Relaxed surfaces of TmV17B36 (Cmmm)

Miller indices refer to the conventional cell with roughly a = 3.0 Å, b = 15.6 Å, c = 18.4 Å. A slab's termination, or an adsorbate's site, needn't be the most stable one. Unless it was free, the lattice is the bulk crystal's, which may come from another functional.

A (011) slab (72 B, 2 Tm and 34 V atoms), relaxed in r2SCAN with the first 36 atoms held:
108
Lattice="2.9957 0 0 0 24.1049 0 0 0 26.0227" pbc="T T F"
B 0 1.81 11.612
B 1.498 21.994 11.565
B 1.498 5.782 11.65
B 0 9.754 11.687
B 1.498 13.728 11.725
B 0 17.674 11.738
V 1.498 0.125 11.94
V 0 4.073 11.959
V 1.498 8.048 11.998
V 0 12.022 12.037
Tm 0 20.1 11.998
V 1.498 15.971 12.055
B 1.498 2.367 12.27
B 0 6.341 12.309
B 1.498 10.314 12.345
B 0 22.527 12.258
B 0 14.285 12.384
B 1.498 18.206 12.43
B 1.498 3.477 13.592
B 0 7.457 13.629
B 0 23.566 13.606
B 1.498 11.431 13.667
B 0 15.405 13.698
B 1.498 19.359 13.794
V 0 1.763 13.878
V 1.498 5.751 13.94
V 0 9.722 13.978
V 1.498 13.695 14.015
V 1.498 21.817 14.028
V 0 17.634 14.083
B 0 4.046 14.245
B 1.498 0.011 14.256
B 1.498 8.014 14.29
B 0 11.989 14.327
B 1.498 15.954 14.368
B 0 19.954 14.434
B 1.498 2.423 7.737
B 0 22.522 7.673
B 0 6.413 7.772
B 1.498 10.396 7.808
B 0 14.381 7.836
B 1.498 18.4 7.76
V 1.498 20.849 8.042
V 0 0.764 8.115
B 0 3.048 8.117
B 1.498 7.037 8.148
B 0 19.058 8.11
B 1.498 23.152 8.066
V 1.498 4.762 8.159
V 0 8.746 8.195
B 0 11.021 8.185
V 1.498 12.731 8.226
B 1.498 15.014 8.21
V 0 16.763 8.226
B 0 20.201 9.531
B 1.498 0.116 9.597
B 0 4.099 9.641
B 1.498 8.08 9.678
B 0 12.061 9.712
B 1.498 16.054 9.716
V 0 22.542 9.94
V 1.498 2.399 10.006
V 0 6.377 10.043
V 1.498 18.36 10.039
V 1.498 10.357 10.079
V 0 14.341 10.105
B 1.498 20.82 10.186
B 0 0.687 10.292
B 1.498 4.67 10.323
B 0 8.645 10.362
B 1.498 12.626 10.396
B 0 16.615 10.399
B 1.498 1.129 15.634
B 0 5.181 15.557
B 1.498 9.146 15.603
B 0 13.107 15.647
B 1.498 17.071 15.693
B 0 21.114 15.664
V 1.498 3.476 15.861
V 0 7.456 15.881
V 1.498 11.409 15.929
V 0 23.418 15.909
V 0 15.361 15.971
V 1.498 19.349 16.008
B 1.498 5.769 16.228
B 0 1.714 16.307
B 0 9.718 16.286
B 1.498 13.675 16.332
B 1.498 21.658 16.331
B 0 17.64 16.369
B 0 2.96 17.669
V 0 5.183 17.707
B 1.498 6.833 17.785
V 1.498 9.079 17.768
B 0 10.76 17.824
V 0 13.02 17.815
V 0 20.934 17.811
B 1.498 22.607 17.847
B 1.498 14.716 17.867
V 1.498 16.982 17.857
B 0 18.686 17.898
B 1.498 3.613 18.076
B 0 7.446 18.161
B 1.498 11.38 18.202
B 0 15.337 18.243
Tm 1.498 0.981 18.264
B 1.498 19.31 18.263
B 0 23.107 18.295

A (001) slab (72 B, 2 Tm and 34 V atoms), relaxed in r2SCAN:
108
Lattice="5.9915 0 0 1.4979 7.7823 0 0 0 33.7063" pbc="T T F"
Tm 1.498 7.778 7.501
V 4.511 2.596 8.048
V 1.482 2.588 8.05
B 1.521 0.835 9.275
B 4.47 0.837 9.275
B 2.997 1.712 9.278
B 5.991 1.727 9.331
B 2.997 3.512 9.274
B 5.991 3.521 9.259
B 1.499 4.342 9.298
B 4.493 4.357 9.279
B 1.498 6.048 9.316
B 4.493 6.064 9.313
B 2.999 6.887 9.296
B 5.988 6.887 9.293
V 1.501 2.599 10.887
V 4.491 2.595 10.888
V 3.003 5.194 10.864
V 5.983 5.2 10.865
V 1.497 7.768 10.854
V 4.495 7.774 10.861
B 1.497 0.868 12.329
B 4.494 0.869 12.329
B 2.996 1.731 12.331
B 5.992 1.728 12.336
B 2.996 3.458 12.339
B 5.991 3.457 12.333
B 1.497 4.321 12.326
B 4.494 4.322 12.327
B 1.498 6.05 12.328
B 4.494 6.051 12.329
B 2.996 6.921 12.326
B 5.991 6.921 12.326
V 2.996 0.002 13.846
V 2.994 5.187 13.848
V 5.993 5.186 13.847
V 1.498 2.593 13.86
V 4.494 2.594 13.861
V 1.498 7.78 13.85
B 1.498 0.865 15.345
B 4.493 0.865 15.346
B 2.996 1.73 15.347
B 5.991 1.729 15.347
B 2.996 3.458 15.347
B 5.991 3.458 15.347
B 1.498 4.324 15.345
B 4.493 4.324 15.345
B 1.498 6.053 15.343
B 4.494 6.053 15.344
B 2.996 6.918 15.343
B 5.991 6.918 15.344
V 5.991 5.186 16.848
V 0.001 0.001 16.854
V 1.497 2.594 16.856
V 4.494 2.596 16.858
V 2.996 5.188 16.851
V 4.492 7.781 16.853
B 1.497 0.864 18.363
B 4.494 0.864 18.362
B 2.996 1.73 18.364
B 5.991 1.73 18.362
B 2.996 3.459 18.361
B 5.992 3.458 18.362
B 1.498 4.324 18.359
B 4.494 4.324 18.36
B 1.497 6.052 18.359
B 4.494 6.053 18.359
B 2.995 6.917 18.361
B 5.992 6.917 18.361
V 2.996 5.189 19.846
V 5.991 5.189 19.846
V 2.996 0.002 19.856
V 1.5 2.595 19.859
V 4.492 2.596 19.859
V 1.498 7.78 19.861
B 1.498 0.862 21.38
B 4.494 0.861 21.38
B 2.996 1.732 21.378
B 5.991 1.731 21.377
B 2.996 3.462 21.38
B 5.991 3.461 21.379
B 1.498 4.324 21.367
B 4.494 4.325 21.373
B 1.498 6.052 21.375
B 4.493 6.054 21.37
B 2.996 6.914 21.378
B 5.991 6.913 21.377
V 5.99 0.008 22.845
V 1.491 2.589 22.842
V 4.502 2.582 22.841
V 2.992 5.183 22.819
V 5.994 5.187 22.819
V 2.997 0.015 22.852
B 1.495 0.895 24.41
B 4.497 0.896 24.413
B 2.996 1.734 24.39
B 5.992 1.718 24.393
B 2.995 3.44 24.408
B 5.992 3.426 24.427
B 1.497 4.271 24.433
B 4.494 4.261 24.447
B 1.497 6.07 24.429
B 4.494 6.055 24.375
B 2.973 6.947 24.431
B 6.015 6.946 24.431
V 3.012 5.195 25.656
V 5.974 5.186 25.658
Tm 2.996 0.004 26.205

A (023) slab (108 B, 3 Tm and 51 V atoms), relaxed in r2SCAN with the first 99 atoms held:
162
Lattice="2.9957 0 0 1.4979 29.7299 0 0 0 32.6649" pbc="T T F"
B 1.498 8.541 12.238
B 2.996 18.346 12.312
V 2.996 16.059 12.421
B 1.498 28.192 12.401
Tm 1.498 6.111 12.468
B 2.996 13.761 12.535
V 1.498 25.894 12.515
B 1.498 23.607 12.624
B 1.498 3.682 12.698
B 1.498 14.449 13.061
V 1.498 12.139 13.157
B 2.996 24.285 13.161
V 2.996 2.077 13.35
B 2.996 4.342 13.27
V 2.996 21.996 13.272
B 1.498 9.828 13.351
B 2.996 19.705 13.383
B 1.498 29.544 13.475
B 2.996 10.497 13.878
B 1.498 20.384 13.918
B 1.498 0.491 14.009
V 1.498 18.096 14.03
V 2.996 8.2 14.115
B 1.498 15.812 14.136
V 2.996 27.934 14.121
B 2.996 25.642 14.231
B 2.996 5.744 14.376
B 2.996 16.484 14.682
V 2.996 14.222 14.75
B 1.498 26.322 14.765
B 1.498 6.455 14.884
B 2.996 11.879 14.87
V 1.498 24.032 14.877
V 1.498 4.112 15.004
B 1.498 21.742 14.99
B 1.498 1.85 15.072
B 1.498 12.59 15.379
B 2.996 22.422 15.523
B 2.996 2.522 15.619
V 1.498 10.134 15.64
V 2.996 20.13 15.634
V 2.996 0.239 15.725
B 2.996 17.843 15.746
B 1.498 27.681 15.836
B 1.498 7.837 15.876
B 1.498 18.521 16.28
B 2.996 8.506 16.404
V 1.498 16.258 16.405
B 2.996 28.359 16.371
B 1.498 13.992 16.484
V 2.996 26.068 16.482
V 2.996 6.196 16.597
B 2.996 23.78 16.594
B 2.996 3.885 16.694
B 2.996 14.652 17.056
B 1.498 24.457 17.13
B 1.498 4.574 17.219
V 1.498 22.17 17.239
V 1.498 2.276 17.334
Tm 2.996 12.223 17.286
B 1.498 19.872 17.353
B 2.996 29.719 17.442
B 2.996 9.793 17.516
B 2.996 20.56 17.879
B 2.996 0.666 17.979
V 2.996 18.25 17.975
B 1.498 10.454 18.089
V 1.498 28.107 18.09
V 1.498 8.188 18.168
B 2.996 15.94 18.169
B 1.498 25.816 18.201
B 1.498 5.925 18.293
B 1.498 16.609 18.696
B 2.996 26.495 18.736
B 2.996 6.603 18.827
V 2.996 24.207 18.848
V 2.996 4.315 18.939
V 1.498 14.311 18.933
B 2.996 2.024 19.049
B 2.996 21.923 18.954
B 1.498 11.856 19.194
B 1.498 22.595 19.5
B 1.498 2.704 19.583
V 1.498 20.334 19.568
V 1.498 0.414 19.695
B 2.996 12.566 19.702
B 1.498 17.991 19.688
V 2.996 10.223 19.823
B 2.996 27.854 19.808
B 2.996 7.962 19.89
B 2.996 18.702 20.197
B 1.498 28.533 20.341
B 1.498 8.634 20.437
V 1.498 6.35 20.543
V 2.996 16.246 20.458
V 1.498 26.242 20.452
B 1.498 23.955 20.564
B 1.498 4.062 20.654
B 2.996 13.949 20.694
Tm 2.996 0.036 7.472
B 1.498 27.183 7.99
B 2.996 27.895 8.23
B 2.996 23.383 8.718
V 2.996 25.706 8.686
B 1.498 24.067 8.961
V 1.498 21.868 9.427
B 2.996 29.299 9.425
V 1.498 1.797 9.541
B 1.498 19.522 9.467
B 2.996 20.208 9.708
B 2.996 0.251 9.979
B 2.996 15.631 10.208
V 2.996 17.994 10.168
V 1.498 27.701 10.184
B 1.498 25.408 10.264
B 1.498 16.319 10.456
B 2.996 26.121 10.804
V 1.498 14.095 10.92
V 2.996 23.835 10.947
B 1.498 11.721 10.973
B 2.996 21.539 11.009
B 2.996 1.588 11.104
V 2.996 3.725 11.085
B 2.996 12.416 11.22
B 1.498 2.293 11.643
B 1.498 22.237 11.56
V 1.498 19.952 11.699
V 1.498 0.017 11.788
B 2.996 8.013 11.837
V 2.996 10.218 11.753
B 1.498 17.649 11.753
B 2.996 27.493 11.867
B 1.498 14.694 21.116
B 2.996 24.64 21.084
B 2.996 4.757 21.213
V 2.996 22.348 21.167
V 2.996 2.451 21.27
V 1.498 12.235 21.302
B 2.996 20.054 21.298
B 2.996 0.17 21.408
B 1.498 9.991 21.755
B 1.498 20.73 21.849
B 1.498 0.865 21.961
V 2.996 8.315 22.046
B 2.996 10.697 22.019
V 2.996 28.301 22.018
B 2.996 26.017 22.152
B 2.996 6.087 22.506
V 1.498 24.395 22.741
B 1.498 26.713 22.707
V 1.498 4.411 22.797
B 1.498 6.776 22.757
B 1.498 22.089 22.921
B 1.498 2.194 23.256
V 2.996 0.529 23.547
B 2.996 2.88 23.498
B 2.996 22.772 23.47
B 1.498 28.056 24.021
V 2.996 26.382 24.282
B 2.996 28.74 24.253
B 2.996 24.186 24.496
B 1.498 24.914 24.843
